Relaxed surfaces of Zr3ZnN (Cmcm)

Miller indices refer to the conventional cell with roughly a = 3.4 Å, b = 11.5 Å, c = 8.9 Å. A slab's termination, or an adsorbate's site, needn't be the most stable one. Unless it was free, the lattice is the bulk crystal's, which may come from another functional.

A (130) slab (8 N, 8 Zn and 24 Zr atoms), relaxed in RPBE:
40
Lattice="7.7064 0 0 0 8.9819 0 0 0 23.8057" pbc="T T F"
Zn 2.188 6.736 7.536
Zr 7.641 4.892 7.895
Zr 5.049 6.736 7.894
Zr 7.641 8.581 7.895
N 5.53 0.005 8.081
N 5.53 4.486 8.081
Zr 3.381 0.447 8.489
Zn 1.065 2.245 8.481
Zr 5.912 2.245 8.546
Zr 3.381 4.043 8.489
Zn 0.091 6.736 9.954
Zr 2.961 6.736 10.287
Zr 5.546 4.92 10.405
Zr 5.546 8.553 10.405
N 3.325 0.014 10.682
N 3.325 4.477 10.682
Zr 1.103 0.431 10.879
Zr 1.103 4.06 10.879
Zr 3.794 2.245 11.053
Zn 6.62 2.245 11.221
Zn 5.45 6.736 12.585
Zr 0.57 6.736 12.753
Zr 3.261 4.922 12.927
Zr 3.261 8.551 12.927
N 1.039 4.505 13.124
N 1.039 8.968 13.124
Zr 6.524 0.429 13.401
Zr 6.524 4.062 13.401
Zr 1.403 2.245 13.518
Zn 4.273 2.245 13.852
Zr 0.983 4.938 15.317
Zn 3.299 6.736 15.324
Zr 6.159 6.736 15.259
Zr 0.983 8.534 15.317
N 6.541 4.496 15.724
N 6.541 8.977 15.724
Zr 4.429 0.401 15.911
Zr 7.022 2.245 15.912
Zr 4.429 4.09 15.911
Zn 2.176 2.245 16.27

A (130) slab with CO added as an adsorbate (1 C, 8 N, 1 O, 8 Zn and 24 Zr atoms), relaxed in RPBE with the first 20 atoms held:
42
Lattice="7.7064 0 0 0 8.9819 0 0 0 23.8057" pbc="T T F"
Zn 2.188 6.736 6.286
Zr 7.641 4.892 6.645
Zr 5.049 6.736 6.644
Zr 7.641 8.581 6.645
N 5.53 0.005 6.831
N 5.53 4.486 6.831
Zr 3.381 0.447 7.239
Zn 1.065 2.245 7.231
Zr 3.381 4.043 7.239
Zr 5.912 2.245 7.296
Zn 0.091 6.736 8.704
Zr 2.961 6.736 9.037
Zr 5.546 4.92 9.155
Zr 5.546 8.553 9.155
N 3.325 0.014 9.432
N 3.325 4.477 9.432
Zr 1.103 0.431 9.629
Zr 1.103 4.06 9.629
Zr 3.794 2.245 9.803
Zn 6.62 2.245 9.971
Zn 5.454 6.74 11.343
Zr 0.597 6.735 11.513
Zr 3.272 4.91 11.665
Zr 3.267 8.558 11.653
N 1.052 4.488 11.891
N 1.051 8.973 11.882
Zr 6.551 0.431 12.153
Zr 6.549 4.056 12.15
Zr 1.455 2.238 12.257
Zn 4.309 2.272 12.581
Zn 3.289 6.713 14.007
Zr 6.156 6.747 13.992
Zr 0.993 4.92 14.081
Zr 0.993 8.546 14.075
N 6.562 4.53 14.406
N 6.562 8.951 14.441
Zr 4.423 0.455 14.727
Zr 6.873 2.226 14.803
Zr 4.47 4.107 14.8
Zn 2.093 2.232 15.05
C 4.754 2.094 15.978
O 5.163 3.133 16.665

A (130) slab with CO added as an adsorbate (1 C, 8 N, 1 O, 8 Zn and 24 Zr atoms), relaxed in RPBE with the first 20 atoms held:
42
Lattice="7.7064 0 0 0 8.9819 0 0 0 23.8057" pbc="T T F"
Zn 2.188 6.736 6.286
Zr 7.641 4.892 6.645
Zr 5.049 6.736 6.644
Zr 7.641 8.581 6.645
N 5.53 0.005 6.831
N 5.53 4.486 6.831
Zr 3.381 0.447 7.239
Zn 1.065 2.245 7.231
Zr 3.381 4.043 7.239
Zr 5.912 2.245 7.296
Zn 0.091 6.736 8.704
Zr 2.961 6.736 9.037
Zr 5.546 4.92 9.155
Zr 5.546 8.553 9.155
N 3.325 0.014 9.432
N 3.325 4.477 9.432
Zr 1.103 0.431 9.629
Zr 1.103 4.06 9.629
Zr 3.794 2.245 9.803
Zn 6.62 2.245 9.971
Zn 5.455 6.737 11.315
Zr 0.588 6.737 11.495
Zr 3.266 4.924 11.662
Zr 3.266 8.549 11.662
N 1.045 4.499 11.883
N 1.045 8.974 11.883
Zr 6.537 0.43 12.142
Zr 6.537 4.061 12.142
Zr 1.475 2.246 12.23
Zn 4.308 2.245 12.615
Zr 6.115 6.736 13.972
Zr 0.961 4.956 14.067
Zn 3.272 6.737 14.106
Zr 0.961 8.518 14.067
N 6.527 4.54 14.416
N 6.528 8.933 14.417
Zr 4.435 0.437 14.778
Zr 6.832 2.246 14.814
Zr 4.435 4.054 14.777
Zn 1.974 2.246 15.012
C 5.096 2.246 15.96
O 3.785 2.243 16.288

A (130) slab with H added as an adsorbate (1 H, 8 N, 8 Zn and 24 Zr atoms), relaxed in RPBE with the first 20 atoms held:
41
Lattice="7.7064 0 0 0 8.9819 0 0 0 23.8057" pbc="T T F"
Zn 2.188 6.736 6.286
Zr 7.641 4.892 6.645
Zr 5.049 6.736 6.644
Zr 7.641 8.581 6.645
N 5.53 0.005 6.831
N 5.53 4.486 6.831
Zr 3.381 0.447 7.239
Zn 1.065 2.245 7.231
Zr 3.381 4.043 7.239
Zr 5.912 2.245 7.296
Zn 0.091 6.736 8.704
Zr 2.961 6.736 9.037
Zr 5.546 4.92 9.155
Zr 5.546 8.553 9.155
N 3.325 0.014 9.432
N 3.325 4.477 9.432
Zr 1.103 0.431 9.629
Zr 1.103 4.06 9.629
Zr 3.794 2.245 9.803
Zn 6.62 2.245 9.971
Zn 5.454 6.737 11.369
Zr 0.572 6.736 11.506
Zr 3.26 4.918 11.674
Zr 3.259 8.555 11.674
N 1.044 4.507 11.888
N 1.044 8.965 11.888
Zr 6.535 0.434 12.162
Zr 6.535 4.057 12.162
Zr 1.412 2.246 12.26
Zn 4.275 2.246 12.588
Zn 3.345 6.737 14.037
Zr 0.988 4.969 14.082
Zr 6.206 6.736 14.052
Zr 0.987 8.504 14.083
N 6.527 0.025 14.468
N 6.528 4.467 14.468
Zr 4.416 0.397 14.646
Zr 4.415 4.094 14.646
Zr 7.031 2.246 14.672
Zn 2.187 2.245 14.989
H 0.345 6.735 15.084

A (130) slab with H added as an adsorbate (1 H, 8 N, 8 Zn and 24 Zr atoms), relaxed in RPBE with the first 20 atoms held:
41
Lattice="7.7064 0 0 0 8.9819 0 0 0 23.8057" pbc="T T F"
Zn 2.188 6.736 6.286
Zr 7.641 4.892 6.645
Zr 5.049 6.736 6.644
Zr 7.641 8.581 6.645
N 5.53 0.005 6.831
N 5.53 4.486 6.831
Zr 3.381 0.447 7.239
Zn 1.065 2.245 7.231
Zr 3.381 4.043 7.239
Zr 5.912 2.245 7.296
Zn 0.091 6.736 8.704
Zr 2.961 6.736 9.037
Zr 5.546 4.92 9.155
Zr 5.546 8.553 9.155
N 3.325 0.014 9.432
N 3.325 4.477 9.432
Zr 1.103 0.431 9.629
Zr 1.103 4.06 9.629
Zr 3.794 2.245 9.803
Zn 6.62 2.245 9.971
Zn 5.456 6.737 11.345
Zr 0.577 6.737 11.504
Zr 3.265 4.924 11.681
Zr 3.265 8.549 11.681
N 1.044 4.506 11.879
N 1.044 8.967 11.879
Zr 6.529 0.422 12.155
Zr 1.413 2.245 12.246
Zr 6.529 4.069 12.155
Zn 4.28 2.245 12.577
Zr 6.134 6.737 14.035
Zr 0.995 4.931 14.071
Zn 3.304 6.737 14.075
Zr 0.996 8.542 14.071
N 6.551 4.503 14.47
N 6.551 8.971 14.47
Zr 4.442 0.455 14.683
Zr 7.024 2.245 14.668
Zr 4.441 4.037 14.683
Zn 2.149 2.245 14.96
H 5.171 2.247 15.665

A (130) slab with OH added as an adsorbate (1 H, 8 N, 1 O, 8 Zn and 24 Zr atoms), relaxed in RPBE with the first 20 atoms held:
42
Lattice="7.7064 0 0 0 8.9819 0 0 0 23.8057" pbc="T T F"
Zn 2.188 6.736 6.286
Zr 7.641 4.892 6.645
Zr 5.049 6.736 6.644
Zr 7.641 8.581 6.645
N 5.53 0.005 6.831
N 5.53 4.486 6.831
Zr 3.381 0.447 7.239
Zn 1.065 2.245 7.231
Zr 3.381 4.043 7.239
Zr 5.912 2.245 7.296
Zn 0.091 6.736 8.704
Zr 2.961 6.736 9.037
Zr 5.546 4.92 9.155
Zr 5.546 8.553 9.155
N 3.325 0.014 9.432
N 3.325 4.477 9.432
Zr 1.103 0.431 9.629
Zr 1.103 4.06 9.629
Zr 3.794 2.245 9.803
Zn 6.62 2.245 9.971
Zn 5.449 6.736 11.394
Zr 0.57 6.736 11.527
Zr 3.257 4.91 11.675
Zr 3.258 8.563 11.675
N 1.05 4.503 11.896
N 1.05 8.97 11.896
Zr 6.544 0.436 12.155
Zr 6.544 4.055 12.155
Zr 1.42 2.246 12.263
Zn 4.284 2.245 12.578
Zn 3.413 6.737 13.963
Zr 1.006 4.958 14.103
Zr 6.235 6.737 14.075
Zr 1.006 8.515 14.102
N 6.52 0.061 14.449
N 6.52 4.43 14.448
Zr 4.421 0.402 14.636
Zr 4.421 4.089 14.634
Zr 7.047 2.246 14.676
Zn 2.198 2.247 14.999
O 0.39 6.737 15.44
H 0.35 6.738 16.41

A (130) slab with OH added as an adsorbate (1 H, 8 N, 1 O, 8 Zn and 24 Zr atoms), relaxed in RPBE with the first 20 atoms held:
42
Lattice="7.7064 0 0 0 8.9819 0 0 0 23.8057" pbc="T T F"
Zn 2.188 6.736 6.286
Zr 7.641 4.892 6.645
Zr 5.049 6.736 6.644
Zr 7.641 8.581 6.645
N 5.53 0.005 6.831
N 5.53 4.486 6.831
Zr 3.381 0.447 7.239
Zn 1.065 2.245 7.231
Zr 3.381 4.043 7.239
Zr 5.912 2.245 7.296
Zn 0.091 6.736 8.704
Zr 2.961 6.736 9.037
Zr 5.546 4.92 9.155
Zr 5.546 8.553 9.155
N 3.325 0.014 9.432
N 3.325 4.477 9.432
Zr 1.103 0.431 9.629
Zr 1.103 4.06 9.629
Zr 3.794 2.245 9.803
Zn 6.62 2.245 9.971
Zn 5.446 6.736 11.344
Zr 0.57 6.736 11.505
Zr 3.262 4.924 11.684
Zr 3.262 8.549 11.684
N 1.038 4.509 11.874
N 1.038 8.964 11.874
Zr 6.521 0.423 12.15
Zr 6.521 4.068 12.15
Zr 1.394 2.246 12.223
Zn 4.266 2.245 12.617
Zr 6.143 6.736 14.017
Zr 1.002 4.916 14.069
Zn 3.31 6.737 14.094
Zr 1.002 8.557 14.07
N 6.559 4.52 14.454
N 6.559 8.953 14.453
Zr 4.456 0.439 14.717
Zr 7.021 2.245 14.664
Zr 4.455 4.052 14.717
Zn 2.094 2.245 14.93
O 5.206 2.246 16.06
H 5.231 2.244 17.032

A (130) slab with OH added as an adsorbate (1 H, 8 N, 1 O, 8 Zn and 24 Zr atoms), relaxed in RPBE with the first 20 atoms held:
42
Lattice="7.7064 0 0 0 8.9819 0 0 0 23.8057" pbc="T T F"
Zn 2.188 6.736 6.286
Zr 7.641 4.892 6.645
Zr 5.049 6.736 6.644
Zr 7.641 8.581 6.645
N 5.53 0.005 6.831
N 5.53 4.486 6.831
Zr 3.381 0.447 7.239
Zn 1.065 2.245 7.231
Zr 3.381 4.043 7.239
Zr 5.912 2.245 7.296
Zn 0.091 6.736 8.704
Zr 2.961 6.736 9.037
Zr 5.546 4.92 9.155
Zr 5.546 8.553 9.155
N 3.325 0.014 9.432
N 3.325 4.477 9.432
Zr 1.103 0.431 9.629
Zr 1.103 4.06 9.629
Zr 3.794 2.245 9.803
Zn 6.62 2.245 9.971
Zn 5.448 6.741 11.369
Zr 0.586 6.74 11.499
Zr 3.255 8.553 11.643
Zr 3.272 4.904 11.663
N 1.042 4.512 11.864
N 1.038 8.977 11.879
Zr 6.522 0.418 12.158
Zr 1.394 2.253 12.235
Zr 6.525 4.066 12.155
Zn 4.262 2.208 12.656
Zr 6.198 6.733 14.04
Zn 3.345 6.756 13.996
Zr 1.009 4.943 14.055
Zr 1.011 8.548 14.059
N 6.57 4.509 14.487
N 6.596 8.98 14.462
Zr 7.041 2.264 14.644
Zr 4.455 4.09 14.647
Zn 2.205 2.258 14.938
Zr 4.516 0.382 15.027
O 4.413 0.09 16.962
H 4.035 0.22 17.839

A (130) slab (6 N, 6 Zn and 18 Zr atoms), relaxed in r2SCAN:
30
Lattice="7.6348 0 0 0 8.8849 0 0 0 21.2189" pbc="T T F"
Zn 2.138 6.664 7.505
Zr 7.545 4.802 7.836
Zr 7.545 8.525 7.836
Zr 5.01 6.664 7.93
N 5.468 0.021 8.157
N 5.468 4.421 8.157
Zn 1.079 2.221 8.331
Zr 3.353 0.459 8.483
Zr 3.353 3.983 8.483
Zr 5.917 2.221 8.719
Zn 0.007 6.664 9.798
Zr 2.795 6.664 10.16
Zr 5.471 4.916 10.501
Zr 5.471 8.411 10.501
N 3.22 0 10.609
N 3.22 4.442 10.609
Zr 0.968 0.474 10.718
Zr 0.968 3.969 10.718
Zr 3.644 2.221 11.059
Zn 6.432 2.221 11.421
Zr 0.522 6.664 12.5
Zr 3.086 4.901 12.736
Zr 3.086 8.426 12.736
Zn 5.36 6.664 12.888
N 0.971 4.464 13.062
N 0.971 8.864 13.062
Zr 1.429 2.221 13.289
Zr 6.529 0.36 13.383
Zr 6.529 4.083 13.383
Zn 4.301 2.221 13.713

A (130) slab with CO added as an adsorbate (1 C, 6 N, 1 O, 6 Zn and 18 Zr atoms), relaxed in r2SCAN with the first 16 atoms held:
32
Lattice="7.6348 0 0 0 8.8849 0 0 0 21.2189" pbc="T T F"
Zn 2.138 6.664 6.255
Zr 7.545 4.802 6.586
Zr 7.545 8.525 6.586
Zr 5.01 6.664 6.68
N 5.468 0.021 6.907
N 5.468 4.421 6.907
Zn 1.079 2.221 7.081
Zr 3.353 0.459 7.233
Zr 3.353 3.983 7.233
Zr 5.917 2.221 7.469
Zn 0.007 6.664 8.548
Zr 2.795 6.664 8.91
Zr 5.471 4.916 9.251
Zr 5.471 8.411 9.251
N 3.22 0 9.359
N 3.22 4.442 9.359
Zr 0.991 0.484 9.484
Zr 0.989 3.96 9.477
Zr 3.714 2.215 9.791
Zn 6.475 2.236 10.129
Zr 0.501 6.666 11.235
Zr 3.082 4.882 11.498
Zr 3.079 8.437 11.494
Zn 5.327 6.644 11.572
N 0.985 4.5 11.751
N 0.976 8.847 11.785
Zr 6.51 0.387 12.2
Zr 1.286 2.214 12.203
Zr 6.546 4.093 12.223
Zn 4.214 2.232 12.508
C 6.9 2.061 13.366
O 7.482 3.076 13.949

A (130) slab with CO added as an adsorbate (1 C, 6 N, 1 O, 6 Zn and 18 Zr atoms), relaxed in r2SCAN with the first 16 atoms held:
32
Lattice="7.6348 0 0 0 8.8849 0 0 0 21.2189" pbc="T T F"
Zn 2.138 6.664 6.255
Zr 7.545 4.802 6.586
Zr 7.545 8.525 6.586
Zr 5.01 6.664 6.68
N 5.468 0.021 6.907
N 5.468 4.421 6.907
Zn 1.079 2.221 7.081
Zr 3.353 0.459 7.233
Zr 3.353 3.983 7.233
Zr 5.917 2.221 7.469
Zn 0.007 6.664 8.548
Zr 2.795 6.664 8.91
Zr 5.471 4.916 9.251
Zr 5.471 8.411 9.251
N 3.22 0 9.359
N 3.22 4.442 9.359
Zr 0.99 0.48 9.467
Zr 0.99 3.964 9.467
Zr 3.747 2.222 9.786
Zn 6.487 2.222 10.143
Zr 0.466 6.666 11.234
Zr 3.054 4.916 11.493
Zr 3.054 8.414 11.493
Zn 5.332 6.665 11.66
N 0.949 4.494 11.765
N 0.948 8.838 11.764
Zr 6.527 0.421 12.248
Zr 1.276 2.223 12.186
Zr 6.527 4.028 12.246
Zn 4.077 2.223 12.537
C 7.212 2.226 13.377
O 5.873 2.229 13.613

A (130) slab with H added as an adsorbate (1 H, 6 N, 6 Zn and 18 Zr atoms), relaxed in r2SCAN with the first 16 atoms held:
31
Lattice="7.6348 0 0 0 8.8849 0 0 0 21.2189" pbc="T T F"
Zn 2.138 6.664 6.255
Zr 7.545 4.802 6.586
Zr 7.545 8.525 6.586
Zr 5.01 6.664 6.68
N 5.468 0.021 6.907
N 5.468 4.421 6.907
Zn 1.079 2.221 7.081
Zr 3.353 0.459 7.233
Zr 3.353 3.983 7.233
Zr 5.917 2.221 7.469
Zn 0.007 6.664 8.548
Zr 2.795 6.664 8.91
Zr 5.471 4.916 9.251
Zr 5.471 8.411 9.251
N 3.22 0 9.359
N 3.22 4.442 9.359
Zr 0.972 0.476 9.469
Zr 0.972 3.966 9.469
Zr 3.644 2.221 9.796
Zn 6.423 2.221 10.169
Zr 0.565 6.663 11.282
Zr 3.082 4.926 11.497
Zr 3.081 8.402 11.498
Zn 5.404 6.664 11.605
N 0.951 0.016 11.796
N 0.95 4.427 11.796
Zr 1.434 2.222 12.034
Zr 6.51 0.349 12.116
Zr 6.508 4.093 12.117
Zn 4.303 2.218 12.437
H 2.352 6.664 12.396

A (130) slab with H added as an adsorbate (1 H, 6 N, 6 Zn and 18 Zr atoms), relaxed in r2SCAN with the first 16 atoms held:
31
Lattice="7.6348 0 0 0 8.8849 0 0 0 21.2189" pbc="T T F"
Zn 2.138 6.664 6.255
Zr 7.545 4.802 6.586
Zr 7.545 8.525 6.586
Zr 5.01 6.664 6.68
N 5.468 0.021 6.907
N 5.468 4.421 6.907
Zn 1.079 2.221 7.081
Zr 3.353 0.459 7.233
Zr 3.353 3.983 7.233
Zr 5.917 2.221 7.469
Zn 0.007 6.664 8.548
Zr 2.795 6.664 8.91
Zr 5.471 4.916 9.251
Zr 5.471 8.411 9.251
N 3.22 0 9.359
N 3.22 4.442 9.359
Zr 0.972 0.466 9.465
Zr 0.972 3.977 9.465
Zr 3.658 2.221 9.787
Zn 6.443 2.221 10.138
Zr 0.494 6.663 11.275
Zr 3.087 4.887 11.492
Zr 3.088 8.44 11.492
Zn 5.355 6.663 11.618
N 0.97 4.468 11.811
N 0.97 8.859 11.81
Zr 1.419 2.221 12.028
Zr 6.525 0.419 12.155
Zr 6.524 4.022 12.155
Zn 4.251 2.221 12.424
H 7.281 2.221 13.108

A (130) slab with OH added as an adsorbate (1 H, 6 N, 1 O, 6 Zn and 18 Zr atoms), relaxed in r2SCAN with the first 16 atoms held:
32
Lattice="7.6348 0 0 0 8.8849 0 0 0 21.2189" pbc="T T F"
Zn 2.138 6.664 6.255
Zr 7.545 4.802 6.586
Zr 7.545 8.525 6.586
Zr 5.01 6.664 6.68
N 5.468 0.021 6.907
N 5.468 4.421 6.907
Zn 1.079 2.221 7.081
Zr 3.353 0.459 7.233
Zr 3.353 3.983 7.233
Zr 5.917 2.221 7.469
Zn 0.007 6.664 8.548
Zr 2.795 6.664 8.91
Zr 5.471 4.916 9.251
Zr 5.471 8.411 9.251
N 3.22 0 9.359
N 3.22 4.442 9.359
Zr 0.979 0.476 9.464
Zr 0.979 3.967 9.464
Zr 3.648 2.221 9.794
Zn 6.427 2.222 10.155
Zr 0.599 6.664 11.298
Zr 3.098 4.92 11.512
Zr 3.097 8.407 11.512
Zn 5.475 6.664 11.557
N 0.951 0.054 11.774
N 0.951 4.39 11.774
Zr 1.453 2.222 12.035
Zr 6.519 0.355 12.1
Zr 6.52 4.088 12.1
Zn 4.312 2.222 12.434
O 2.375 6.663 12.751
H 2.225 6.666 13.701

A (130) slab with OH added as an adsorbate (1 H, 6 N, 1 O, 6 Zn and 18 Zr atoms), relaxed in r2SCAN with the first 16 atoms held:
32
Lattice="7.6348 0 0 0 8.8849 0 0 0 21.2189" pbc="T T F"
Zn 2.138 6.664 6.255
Zr 7.545 4.802 6.586
Zr 7.545 8.525 6.586
Zr 5.01 6.664 6.68
N 5.468 0.021 6.907
N 5.468 4.421 6.907
Zn 1.079 2.221 7.081
Zr 3.353 0.459 7.233
Zr 3.353 3.983 7.233
Zr 5.917 2.221 7.469
Zn 0.007 6.664 8.548
Zr 2.795 6.664 8.91
Zr 5.471 4.916 9.251
Zr 5.471 8.411 9.251
N 3.22 0 9.359
N 3.22 4.442 9.359
Zr 0.971 0.462 9.461
Zr 0.971 3.981 9.461
Zr 3.651 2.221 9.773
Zn 6.441 2.221 10.161
Zr 0.496 6.664 11.263
Zr 3.091 4.873 11.499
Zr 3.091 8.454 11.499
Zn 5.365 6.664 11.643
N 0.969 4.484 11.802
N 0.969 8.843 11.802
Zr 1.409 2.221 12.021
Zr 6.533 0.418 12.181
Zr 6.533 4.024 12.181
Zn 4.166 2.221 12.423
O 7.3 2.221 13.453
H 7.318 2.221 14.416

A (130) slab (8 N, 8 Zn and 24 Zr atoms), relaxed in r2SCAN:
40
Lattice="7.6348 0 0 0 8.8849 0 0 0 23.7413" pbc="T T F"
Zn 2.123 6.664 7.589
Zr 7.549 4.852 7.884
Zr 4.939 6.664 7.864
Zr 7.549 8.475 7.884
N 5.442 4.447 8.09
N 5.442 8.88 8.09
Zr 3.298 0.458 8.476
Zn 1.008 2.221 8.53
Zr 5.835 2.221 8.537
Zr 3.298 3.985 8.476
Zn 0.058 6.664 9.925
Zr 2.885 6.664 10.257
Zr 5.463 4.878 10.384
Zr 5.463 8.449 10.384
N 3.25 0.016 10.653
N 3.25 4.427 10.653
Zr 1.041 0.428 10.852
Zr 1.041 4.014 10.852
Zr 3.738 2.221 11.037
Zn 6.519 2.221 11.188
Zn 5.347 6.664 12.554
Zr 0.494 6.664 12.704
Zr 3.191 4.871 12.889
Zr 3.191 8.457 12.889
N 0.982 4.458 13.088
N 0.982 8.869 13.088
Zr 6.403 0.436 13.358
Zr 6.403 4.007 13.358
Zr 1.347 2.221 13.484
Zn 4.174 2.221 13.816
Zn 3.224 6.664 15.212
Zr 6.031 6.664 15.204
Zr 0.934 4.9 15.265
Zr 0.934 8.427 15.265
N 6.425 0.005 15.651
N 6.425 4.438 15.651
Zr 4.317 0.41 15.857
Zr 6.927 2.221 15.877
Zr 4.317 4.033 15.857
Zn 2.108 2.221 16.152

A (130) slab with CO added as an adsorbate (1 C, 8 N, 1 O, 8 Zn and 24 Zr atoms), relaxed in r2SCAN with the first 20 atoms held:
42
Lattice="7.6348 0 0 0 8.8849 0 0 0 23.7413" pbc="T T F"
Zn 2.123 6.664 6.339
Zr 7.549 4.852 6.634
Zr 4.939 6.664 6.614
Zr 7.549 8.475 6.634
N 5.442 4.447 6.84
N 5.442 8.88 6.84
Zr 3.298 0.458 7.226
Zr 3.298 3.985 7.226
Zn 1.008 2.221 7.28
Zr 5.835 2.221 7.287
Zn 0.058 6.664 8.675
Zr 2.885 6.664 9.007
Zr 5.463 4.878 9.134
Zr 5.463 8.449 9.134
N 3.25 0.016 9.403
N 3.25 4.427 9.403
Zr 1.041 0.428 9.602
Zr 1.041 4.014 9.602
Zr 3.738 2.221 9.787
Zn 6.519 2.221 9.938
Zn 5.353 6.668 11.297
Zr 0.517 6.662 11.463
Zr 3.202 4.857 11.633
Zr 3.193 8.459 11.617
N 0.995 4.439 11.863
N 0.994 8.877 11.856
Zr 6.431 0.439 12.109
Zr 6.431 3.996 12.107
Zr 1.426 2.214 12.235
Zn 4.228 2.239 12.519
Zn 3.186 6.64 13.914
Zr 6.012 6.665 13.921
Zr 0.933 4.878 14.041
Zr 0.927 8.436 14.03
N 6.44 4.483 14.323
N 6.423 8.869 14.349
Zr 4.283 0.433 14.639
Zr 4.323 4.051 14.689
Zr 6.723 2.212 14.814
Zn 1.998 2.224 14.975
C 4.63 2.056 15.868
O 5.195 3.077 16.469

A (130) slab with CO added as an adsorbate (1 C, 8 N, 1 O, 8 Zn and 24 Zr atoms), relaxed in r2SCAN with the first 20 atoms held:
42
Lattice="7.6348 0 0 0 8.8849 0 0 0 23.7413" pbc="T T F"
Zn 2.123 6.664 6.339
Zr 7.549 4.852 6.634
Zr 4.939 6.664 6.614
Zr 7.549 8.475 6.634
N 5.442 4.447 6.84
N 5.442 8.88 6.84
Zr 3.298 0.458 7.226
Zr 3.298 3.985 7.226
Zn 1.008 2.221 7.28
Zr 5.835 2.221 7.287
Zn 0.058 6.664 8.675
Zr 2.885 6.664 9.007
Zr 5.463 4.878 9.134
Zr 5.463 8.449 9.134
N 3.25 0.016 9.403
N 3.25 4.427 9.403
Zr 1.041 0.428 9.602
Zr 1.041 4.014 9.602
Zr 3.738 2.221 9.787
Zn 6.519 2.221 9.938
Zn 5.346 6.664 11.277
Zr 0.513 6.664 11.444
Zr 3.191 4.87 11.625
Zr 3.191 8.457 11.625
N 0.986 4.45 11.853
N 0.986 8.877 11.853
Zr 6.418 0.437 12.092
Zr 6.418 4.006 12.092
Zr 1.429 2.221 12.212
Zn 4.221 2.221 12.566
Zr 5.975 6.664 13.906
Zr 0.898 4.916 14.021
Zn 3.186 6.664 13.985
Zr 0.898 8.411 14.021
N 6.397 4.481 14.334
N 6.397 8.847 14.334
Zr 4.304 0.446 14.712
Zr 4.304 3.996 14.712
Zr 6.724 2.221 14.77
Zn 1.893 2.221 14.948
C 4.987 2.221 15.881
O 3.651 2.221 16.116

A (130) slab with H added as an adsorbate (1 H, 8 N, 8 Zn and 24 Zr atoms), relaxed in r2SCAN with the first 20 atoms held:
41
Lattice="7.6348 0 0 0 8.8849 0 0 0 23.7413" pbc="T T F"
Zn 2.123 6.664 6.339
Zr 7.549 4.852 6.634
Zr 4.939 6.664 6.614
Zr 7.549 8.475 6.634
N 5.442 4.447 6.84
N 5.442 8.88 6.84
Zr 3.298 0.458 7.226
Zr 3.298 3.985 7.226
Zn 1.008 2.221 7.28
Zr 5.835 2.221 7.287
Zn 0.058 6.664 8.675
Zr 2.885 6.664 9.007
Zr 5.463 4.878 9.134
Zr 5.463 8.449 9.134
N 3.25 0.016 9.403
N 3.25 4.427 9.403
Zr 1.041 0.428 9.602
Zr 1.041 4.014 9.602
Zr 3.738 2.221 9.787
Zn 6.519 2.221 9.938
Zn 5.347 6.664 11.332
Zr 0.495 6.664 11.459
Zr 3.188 4.867 11.637
Zr 3.188 8.461 11.637
N 0.986 4.46 11.852
N 0.986 8.867 11.852
Zr 6.412 0.44 12.116
Zr 6.411 4.003 12.116
Zr 1.354 2.221 12.223
Zn 4.174 2.221 12.559
Zn 3.261 6.664 13.933
Zr 0.935 4.925 14.03
Zr 6.075 6.664 13.976
Zr 0.934 8.401 14.031
N 6.408 0.03 14.393
N 6.408 4.414 14.393
Zr 4.303 0.397 14.593
Zr 6.926 2.221 14.633
Zr 4.302 4.045 14.593
Zn 2.117 2.221 14.872
H 0.268 6.662 15.023

A (130) slab with H added as an adsorbate (1 H, 8 N, 8 Zn and 24 Zr atoms), relaxed in r2SCAN with the first 20 atoms held:
41
Lattice="7.6348 0 0 0 8.8849 0 0 0 23.7413" pbc="T T F"
Zn 2.123 6.664 6.339
Zr 7.549 4.852 6.634
Zr 4.939 6.664 6.614
Zr 7.549 8.475 6.634
N 5.442 4.447 6.84
N 5.442 8.88 6.84
Zr 3.298 0.458 7.226
Zr 3.298 3.985 7.226
Zn 1.008 2.221 7.28
Zr 5.835 2.221 7.287
Zn 0.058 6.664 8.675
Zr 2.885 6.664 9.007
Zr 5.463 4.878 9.134
Zr 5.463 8.449 9.134
N 3.25 0.016 9.403
N 3.25 4.427 9.403
Zr 1.041 0.428 9.602
Zr 1.041 4.014 9.602
Zr 3.738 2.221 9.787
Zn 6.519 2.221 9.938
Zn 5.35 6.664 11.314
Zr 0.501 6.664 11.453
Zr 3.194 4.871 11.644
Zr 3.194 8.456 11.644
N 0.984 4.46 11.845
N 0.984 8.867 11.844
Zr 6.405 0.43 12.111
Zr 6.405 4.012 12.111
Zr 1.351 2.221 12.206
Zn 4.177 2.221 12.539
Zr 0.945 4.893 14.018
Zn 3.226 6.664 13.964
Zr 6.006 6.664 13.98
Zr 0.945 8.434 14.018
N 6.436 -0.001 14.394
N 6.436 4.444 14.394
Zr 4.331 0.466 14.626
Zr 6.935 2.221 14.636
Zr 4.331 3.978 14.626
Zn 2.089 2.22 14.836
H 5.092 2.222 15.612

A (130) slab with H added as an adsorbate (1 H, 8 N, 8 Zn and 24 Zr atoms), relaxed in r2SCAN with the first 20 atoms held:
41
Lattice="7.6348 0 0 0 8.8849 0 0 0 23.7413" pbc="T T F"
Zn 2.123 6.664 6.339
Zr 7.549 4.852 6.634
Zr 4.939 6.664 6.614
Zr 7.549 8.475 6.634
N 5.442 4.447 6.84
N 5.442 8.88 6.84
Zr 3.298 0.458 7.226
Zr 3.298 3.985 7.226
Zn 1.008 2.221 7.28
Zr 5.835 2.221 7.287
Zn 0.058 6.664 8.675
Zr 2.885 6.664 9.007
Zr 5.463 4.878 9.134
Zr 5.463 8.449 9.134
N 3.25 0.016 9.403
N 3.25 4.427 9.403
Zr 1.041 0.428 9.602
Zr 1.041 4.014 9.602
Zr 3.738 2.221 9.787
Zn 6.519 2.221 9.938
Zn 5.344 6.664 11.258
Zr 0.492 6.664 11.434
Zr 3.196 4.874 11.649
Zr 3.196 8.453 11.649
N 0.979 4.46 11.83
N 0.979 8.867 11.83
Zr 6.387 0.44 12.099
Zr 6.387 4.003 12.099
Zr 1.332 2.221 12.217
Zn 4.152 2.221 12.645
Zr 6.016 6.664 13.882
Zr 0.906 4.892 13.996
Zn 3.115 6.664 13.984
Zr 0.906 8.435 13.996
N 6.419 4.446 14.392
N 6.419 8.881 14.392
Zr 6.882 2.221 14.618
Zr 4.318 0.326 14.653
Zr 4.318 4.116 14.653
Zn 2.124 2.221 14.865
H 4.464 6.664 15.222
